Relaxed structures from a DFT study of an O vacancy in a stack of amorphous Al2O3 between TaN(001) electrodes with 4.8 more O per nm²

They can include metastable forms and reference structures, such as a clean host or a free molecule. Learned potentials proposed many of the starting structures, and made any amorphous part.

A periodic cell (Al74N65O123Ta65), relaxed in HSE06:
327
Lattice="11.2093 0 0 0 11.2093 0 0.498 0.6534 28.3626" pbc="T T T"
Ta 6.923 1.443 -0.003
N 0.66 0.159 0.104
Ta 2.839 0.624 0.124
N 9.134 1.962 0.129
N 2.342 2.781 0.141
N 10.799 4.517 0.084
N 3.926 5.341 0.104
N 5.617 7.958 0.12
Ta 7.831 8.276 0.07
N 9.949 8.852 0.073
N 3.134 9.659 0.142
Ta 5.245 10.216 0.117
N 6.587 3.657 0.151
Ta 0.994 9.132 0.167
N 7.41 10.537 0.23
Ta 9.678 11.056 0.236
Ta 8.29 6.291 2.009
Ta 4.861 0.958 2.123
N 0.272 2.356 2.123
N 4.548 3.176 2.147
N 1.669 5.006 2.104
N 6.04 5.87 2.125
Ta 1.249 7.232 2.096
Ta 0.356 0.244 2.21
N 3.517 7.425 2.163
Ta 10.121 8.85 2.201
N 2.643 0.633 2.267
N 7.032 1.519 2.252
Ta 9.262 1.902 2.311
Ta 2.403 2.896 2.332
Ta 6.571 3.819 2.335
N 8.687 4.082 2.25
Ta 10.816 4.362 2.281
Ta 3.844 5.27 2.28
N 10.411 6.649 2.272
Ta 5.781 7.983 2.274
N 7.958 8.432 2.317
Ta 2.982 9.501 2.303
N 5.103 10.008 2.332
N 0.914 9.388 2.441
Ta 7.255 10.492 2.365
N 9.425 10.912 2.409
Ta 11.158 2.304 4.323
Ta 1.938 4.922 4.283
Ta 6.175 5.737 4.325
N 8.3 6.346 4.341
N 1.338 6.993 4.322
Ta 2.707 0.802 4.381
N 4.844 1.04 4.447
Ta 4.241 3.14 4.409
N 10.821 4.528 4.431
Ta 3.432 7.607 4.399
Ta 7.678 8.358 4.443
N 10.012 8.861 4.433
N 3.205 9.844 4.437
N 0.627 0.151 4.457
Ta 6.985 1.312 4.469
N 8.982 2.062 4.468
N 2.024 2.821 4.522
N 6.449 3.499 4.451
N 4.042 5.408 4.492
N 5.574 7.908 4.534
Ta 5.395 10.131 4.493
N 7.629 10.454 4.467
Ta 9.673 11.11 4.526
Ta 8.541 4.237 4.562
Ta 1.067 9.175 4.626
Ta 10.43 6.712 4.653
N 1.823 5.11 6.489
N 7.074 1.584 6.591
Ta 9.25 1.755 6.621
N 11.322 2.41 6.601
N 4.482 3.094 6.568
Ta 6.628 3.817 6.561
N 6.019 5.864 6.637
Ta 8.187 6.118 6.634
Ta 1.206 7.188 6.574
N 3.459 7.468 6.634
Ta 10.071 8.656 6.602
Ta 2.91 9.589 6.551
Ta 7.228 10.545 6.565
N 9.434 10.761 6.629
Ta 0.358 0.254 6.661
N 2.639 0.635 6.652
Ta 2.235 2.937 6.683
N 8.829 3.955 6.679
Ta 11.028 4.507 6.654
Ta 3.906 5.178 6.707
N 7.855 8.367 6.714
N 5.053 10.082 6.686
Ta 4.938 1.011 6.779
Ta 5.648 8.009 6.832
N 10.318 6.52 6.866
N 0.846 9.354 6.857
Ta 6.809 1.443 8.745
Ta 1.767 4.795 8.724
N 1.378 7.022 8.747
N 3 9.627 8.737
N 7.355 10.549 8.713
Ta 9.689 11.07 8.727
N 9.104 1.903 8.754
Ta 4.465 3.209 8.777
N 6.555 3.64 8.794
N 10.811 4.452 8.758
N 4.036 5.357 8.831
N 8.149 6.203 8.84
N 9.945 8.806 8.784
Ta 2.477 0.677 8.92
N 4.682 0.931 8.938
N 2.242 2.715 8.855
Ta 8.639 4.058 8.856
Ta 3.61 7.535 8.904
Ta 5.211 9.901 8.895
N 0.5 11.349 8.883
Ta 11.301 2.333 8.955
Ta 10.461 6.705 9.032
Ta 7.687 8.424 8.997
N 5.703 7.759 9.124
Ta 0.878 9.055 9.109
Ta 6.094 5.656 9.378
O 8.799 3.957 10.725
O 3.368 7.358 10.732
O 2.746 0.688 10.846
O 6.602 1.332 10.757
O 11.281 2.289 10.809
O 4.207 2.943 10.797
O 7.992 8.765 10.829
O 9.695 11.146 10.848
Al 4.693 1.017 10.949
O 1.792 4.83 10.868
O 10.569 6.395 10.881
O 0.843 9.193 10.904
O 4.953 10.265 10.911
O 6.153 5.319 11.158
Al 2.888 3.703 11.747
Al 8.897 9.875 11.798
Al 10.628 1.071 11.863
Al 0.669 5.824 11.865
Al 7.689 1.587 12.113
Al 9.589 3.906 12.264
Al 3.274 6.795 12.354
Al 4.249 9.596 12.387
O 9.351 2.146 12.574
Al 2.451 0.729 12.731
O 4.413 0.978 12.733
O 1.518 7.185 12.688
Al 0.932 9.082 12.689
Al 6.689 4.715 12.768
O 3.475 5.066 12.832
O 10.177 9.198 12.806
O 2.586 9.97 12.773
O 7.931 11.112 12.76
O 2.132 2.594 12.891
O 6.617 2.844 12.856
O 11.18 4.5 12.924
O 4.507 7.883 12.934
O 0.57 0.327 12.987
O 8.438 4.876 13.174
O 7.004 7.011 13.229
Al 5.438 1.923 13.833
Al 6.003 8.28 13.897
Al 8.426 6.431 14.013
O 5.161 9.929 13.968
Al 0.737 3.582 14.313
O 5.733 4.872 14.259
Al 3.963 4.552 14.505
O 10.014 7.087 14.46
O 7.893 9.111 14.532
Al 7.923 10.964 14.538
Al 9.956 8.983 14.571
O 0.611 9.255 14.642
O 2.659 0.419 14.764
O 6.627 1.002 14.814
O 4.253 2.75 14.817
Al 0.443 11.466 14.864
O 9.731 11.038 14.956
O 0.771 2.013 15.056
O 2.259 4.128 15.172
Al 3.894 10.387 15.172
Al 2.614 2.162 15.467
O 10.637 4.231 15.565
Al 6.032 5.997 15.592
O 3.998 6.099 15.603
O 7.81 6.226 15.621
Al 10.768 5.99 15.672
O 5.812 7.865 15.661
O 1.249 6.519 15.794
O 3.148 8.864 15.788
Al 1.478 8.311 15.884
Al 7.688 8.785 16.311
O 9.596 9.019 16.47
O 7.646 10.658 16.531
Al 6.323 0.703 16.553
Al 2.552 5.336 16.649
O 4.789 11.022 16.601
Al 4.237 7.736 16.653
O 0.371 11.135 16.671
Al 9.722 11.023 16.887
Al 9.748 3.451 16.976
O 8.138 4.074 17.08
O 9.653 1.701 17.25
O 2.531 1.879 17.237
O 9.918 6.336 17.17
O 6.094 5.466 17.276
O 3.956 4.249 17.354
O 6.297 2.052 17.529
Al 8.08 5.911 17.476
O 0.838 8.379 17.534
O 7.581 7.708 17.676
Al 10.328 7.946 17.719
Al 6.549 3.702 17.823
O 1.536 4.324 17.78
Al 1.545 0.507 17.889
O 3.135 6.836 17.871
O 4.954 8.779 18
Al 4.299 10.436 18.273
O 2.603 10.45 18.345
Al 2.962 3.251 18.425
O 10.204 3.899 18.69
Al 4.672 5.335 18.68
O 9.579 10.905 18.745
Al 1.832 7.66 18.865
Al 6.342 8.072 18.873
Al 9.998 1.444 18.991
Al 0.5 4.722 19.081
O 0.557 1.301 19.233
O 8.077 5.5 19.278
O 0.583 6.438 19.346
O 9.88 8.239 19.325
O 5.851 4.128 19.392
O 5.594 6.682 19.562
O 3.322 4.641 19.709
O 7.245 9.307 19.667
O 5.091 11.154 19.678
O 3.083 1.996 19.877
Al 9 9.684 20.009
Al 9.022 4.253 20.173
O 9.215 2.305 20.358
O 1.575 8.41 20.445
O 0.949 3.795 20.542
Al 6.599 5.474 20.518
Al 1.446 2.084 20.565
Al 11.043 7.662 20.601
Al 6.441 10.505 20.759
Al 4.361 1.155 21.012
O 8.169 10.985 21.057
O 10.07 5.308 21.279
O 7.608 4.246 21.379
Al 3.655 4.362 21.392
O 10.005 9.047 21.475
Al 8.706 1.279 21.711
O 4.967 5.504 21.712
O 5.911 0.658 21.845
O 7.682 6.835 21.825
O 5.875 9.145 21.871
Al 0.608 4.911 21.995
O 3.527 11.054 22.003
O 4.217 2.793 22.079
O 0.574 6.837 22.084
O 1.37 1.422 22.173
Al 1.755 8.183 22.326
O 10.143 0.606 22.544
O 2.363 4.953 22.546
Al 9.081 6.093 22.586
O 3.53 8.14 22.607
O 1.077 9.845 22.672
Al 6.871 8.001 22.84
Al 4.46 9.728 22.818
Al 10.524 10.078 22.751
O 7.701 2.066 22.938
O 11.156 3.557 22.998
Al 7.436 3.795 23.044
Al 4.368 6.588 22.953
Al 2.101 11.219 23.026
Al 11.18 1.846 23.324
Al 6.492 0.791 23.522
O 8.772 4.73 23.704
Al 4.523 3.048 23.84
O 5.824 7.006 23.837
O 9.793 7.163 23.861
O 5.979 4.119 23.979
O 7.786 8.83 24.063
O 5.601 10.347 24.091
O 1.58 7.838 24.338
O 5.118 1.523 24.423
O 3.877 5.701 24.405
O 3.173 10.317 24.384
O 1.063 0.807 24.549
O 10.332 9.789 24.497
O 9.971 2.299 24.641
O 2.869 3.185 24.575
Al 10.225 4.081 24.57
Al 2.295 4.926 24.558
O 0.481 5.254 24.602
O 7.772 11.445 24.686
Al 11.328 6.949 24.75
Al 5.538 5.545 25.1
Al 9.224 8.42 25.088
Al 7.001 9.943 25.288
Al 4.503 11.31 25.341
Al 2.468 8.949 25.366
Al 8.864 1.309 25.547
Al 2.066 1.996 25.584
Al 11.294 10.769 25.604
O 9.547 4.521 26.235
O 10.552 7.584 26.22
O 3.29 1.034 26.385
O 4.993 4.166 26.357
O 2.275 5.421 26.37
O 6.44 6.352 26.387
O 3.773 8.338 26.358
O 8.2 9.135 26.422
O 1.345 9.863 26.392
O 7.742 2.171 26.542
O 0.863 2.836 26.476
O 5.741 10.665 26.476
O 10.082 11.625 26.507
Ta 9.301 4.655 28
Ta 4.924 3.832 28.121
Ta 2.316 5.653 28.147
N 8.707 6.742 28.122
N 5.377 1.772 28.212
Ta 6.684 6.522 28.213
Ta 3.922 8.164 28.21
Ta 0.534 2.938 28.326
Ta 10.681 7.367 28.304
N 1.763 7.648 28.308
